Relaxed surfaces of GaAlSn4Rb2 (I-42d)

Miller indices refer to the conventional cell with roughly a = 6.6 Å, c = 22.8 Å. A slab's termination, or an adsorbate's site, needn't be the most stable one. Unless it was free, the lattice is the bulk crystal's, which may come from another functional.

A (001) slab (2 Al, 2 Ga, 4 Rb and 8 Sn atoms), relaxed in r2SCAN:
16
Lattice="6.6023 0 0 0 6.6023 0 0 0 27.2005" pbc="T T F"
Rb 0.442 0.688 8.44
Sn 2.263 4.411 9.695
Sn 4.203 2.486 9.763
Al 3.319 0.101 10.741
Ga 6.547 3.475 10.782
Sn 1.159 1.154 12.134
Sn 5.464 5.743 12.136
Rb 4.952 2.391 13.6
Rb 1.651 4.482 13.6
Sn 2.142 1.154 15.066
Sn 4.44 5.743 15.065
Ga 3.356 3.475 16.418
Al 6.585 0.101 16.46
Sn 5.701 2.486 17.437
Sn 1.038 4.411 17.505
Rb 2.859 0.688 18.761

A (001) slab (2 Al, 2 Ga, 4 Rb and 8 Sn atoms), relaxed in r2SCAN with the first 8 atoms held:
16
Lattice="6.6023 0 0 0 6.6023 0 0 0 25.7144" pbc="T T F"
Sn 4.31 1.151 10.628
Sn 2.293 5.452 10.628
Rb 1.068 1.651 12.114
Rb 5.534 4.952 12.114
Sn 4.31 2.151 13.6
Sn 2.293 4.452 13.6
Al 3.301 0 14.939
Ga 0 3.301 14.939
Sn 0.974 2.305 8.312
Sn 5.628 4.298 8.312
Al 3.301 3.301 9.231
Ga 0 0 9.297
Sn 1.055 1.055 16.19
Sn 5.547 5.547 16.19
Rb 4.614 2.015 17.675
Rb 1.988 4.588 17.675

A (101) slab (8 Al, 8 Ga, 16 Rb and 32 Sn atoms), relaxed in r2SCAN with the first 22 atoms held:
64
Lattice="12.2269 0 0 3.5651 12.7142 0 0 0 28.5748" pbc="T T F"
Sn 1.546 5.229 12.462
Sn 3.329 11.586 12.462
Al 6.113 5.143 12.703
Al 7.896 11.5 12.703
Sn 10.136 2.967 12.808
Sn 11.919 9.324 12.808
Sn 4.023 3.495 13.296
Sn 5.805 9.852 13.296
Rb 1.563 1.276 14.054
Rb 3.345 7.633 14.054
Ga 10.444 0.5 14.287
Ga 12.227 6.857 14.287
Sn 10.06 5.084 15.016
Sn 11.842 11.441 15.016
Rb 7.676 2.386 15.08
Sn 7.043 5.93 15.143
Rb 9.459 8.743 15.08
Sn 8.825 12.287 15.143
Ga 4.331 2.214 15.872
Ga 6.113 8.571 15.872
Rb 1.877 4.616 16.105
Rb 3.66 10.973 16.105
Rb 8.146 1.685 7.013
Rb 11.625 7.895 8.486
Sn 8.085 5.222 8.626
Sn 10.21 11.504 8.646
Sn 13.219 11.205 8.702
Rb 4.894 10.342 9.049
Ga 10.913 0.77 9.133
Sn 10.381 3.52 9.322
Rb 4.125 4.275 9.355
Ga 6.031 1.163 9.919
Ga 7.826 7.705 10.003
Sn 2.701 7.276 10.438
Sn 0.966 0.891 10.603
Sn 7.555 3.409 10.952
Sn 9.421 9.891 11.028
Al 13.978 9.798 11.06
Al 12.302 3.354 11.25
Sn 3.82 1.167 11.4
Sn 5.536 7.551 11.392
Rb 10.157 6.264 11.717
Rb 11.886 12.666 11.789
Sn 11.33 1.455 16.941
Sn 13.168 7.797 16.91
Sn 5.776 4.3 17.215
Sn 7.587 10.538 17.24
Al 10.366 3.988 17.441
Al 12.107 10.253 17.46
Sn 2.112 1.705 17.817
Sn 3.877 8.027 17.776
Al 3.911 5.506 18.714
Ga 9.585 6.585 18.733
Al 5.76 11.876 18.712
Rb 6.376 0.612 18.771
Sn 12.153 5.688 18.761
Sn 9.801 9.338 18.768
Sn 13.751 12.059 18.824
Sn 8.122 4.298 19.09
Sn 3.743 10.396 19.732
Sn 2.022 3.935 19.877
Rb 6.652 7.997 20.179
Rb 11.064 2.386 20.708
Rb 12.967 8.651 20.732

A (103) slab (6 Al, 6 Ga, 12 Rb and 24 Sn atoms), relaxed in r2SCAN with the first 19 atoms held:
48
Lattice="6.6023 0 0 -3.3011 15.0259 0 0 0 30.1754" pbc="T T F"
Rb 4.369 0.935 12.295
Al 0 4.147 12.915
Sn 2.151 5.819 13.039
Rb -1.651 7.744 13.098
Sn 1.009 1.723 13.65
Ga 0 10.572 14.157
Sn 2.293 12.338 14.174
Sn 4.452 4.49 14.556
Rb -1.068 13.785 14.777
Sn 1.151 8.054 14.998
Sn 5.594 0.206 15.381
Ga 3.301 1.971 15.398
Sn -2.293 10.821 15.904
Rb 1.651 4.8 16.457
Sn -1.151 6.725 16.515
Al 3.301 8.397 16.639
Rb 1.068 11.609 17.26
Al 3.301 14.822 17.881
Sn 2.151 1.467 18.005
Rb -1.948 11.879 7.959
Sn 1.569 9.889 8.135
Rb 2.216 3.119 8.336
Sn 5.674 1.43 8.926
Sn 3.762 8.22 9.052
Ga 0.281 14.752 9.514
Al -0.311 8.69 9.666
Sn 1.236 12.255 10.026
Sn 0.531 6.045 10.186
Ga 3.208 5.973 10.409
Sn 5.175 4.026 10.484
Sn 1.067 0.182 10.832
Sn -0.933 10.975 11.506
Al 3.459 12.722 11.633
Rb 2.295 9.443 11.96
Rb 5.18 3.299 17.819
Sn -2.24 12.364 18.647
Ga -0.024 6.324 19.128
Sn 2.222 8.177 19.188
Sn 4.433 0.349 19.545
Sn 1.113 3.619 19.967
Ga 0.41 12.82 19.999
Sn 4.252 6.56 20.579
Sn 2.454 11.035 20.563
Al 3.587 4.049 20.937
Rb -0.903 9.703 20.965
Sn 5.487 2.284 21.555
Rb -2.014 14.81 21.63
Rb 0.926 6.107 22.542

A (105) slab (6 Al, 6 Ga, 12 Rb and 24 Sn atoms), relaxed in r2SCAN with the first 16 atoms held:
48
Lattice="6.6023 0 0 -3.3011 20.0035 0 0 0 26.6232" pbc="T T F"
Ga 0 17.748 11.68
Sn 1.151 15.099 11.87
Sn 2.293 19.453 12.135
Rb 1.651 11.585 12.475
Al 0 6.384 12.612
Sn 1.009 3.853 12.722
Sn -1.151 13.435 13.01
Rb 2.233 0.702 13.078
Sn 2.151 7.973 13.147
Sn -2.293 17.555 13.435
Al 3.301 15.024 13.545
Rb 4.952 9.822 13.682
Sn 5.594 1.954 14.022
Sn 4.452 6.308 14.287
Ga 3.301 3.66 14.477
Rb 1.068 17.982 14.943
Rb 2.374 6.496 7.617
Sn 5.663 4.908 8.171
Ga 3.511 3.193 8.557
Rb 2.193 17.282 8.659
Sn 4.21 0.665 8.933
Rb -1.182 15.04 9.124
Al 0.248 11.692 9.365
Sn 2.195 13.571 9.433
Sn -1.144 18.839 9.424
Sn 0.969 9.141 9.643
Sn 0.982 3.235 9.732
Al 0.148 0.627 9.847
Sn -1.087 7.235 10.183
Sn 4.403 11.761 10.492
Ga 3.443 9.028 10.636
Rb 4.32 4.081 11.447
Ga -0.027 12.422 15.44
Sn 1.127 9.609 15.598
Sn 2.149 14.175 15.96
Al 0.053 0.812 16.368
Sn -2.357 18.215 16.527
Sn 2.134 2.546 16.724
Sn -1.089 7.811 16.7
Al 3.577 9.697 16.813
Sn 4.216 12.244 16.832
Rb 2.118 6.326 17.01
Sn 4.168 0.803 17.49
Rb 5.484 4.14 17.485
Ga 0.109 18.301 17.851
Sn 2.236 16.503 18.016
Rb -1.128 15.148 18.395
Rb 0.936 11.471 18.704
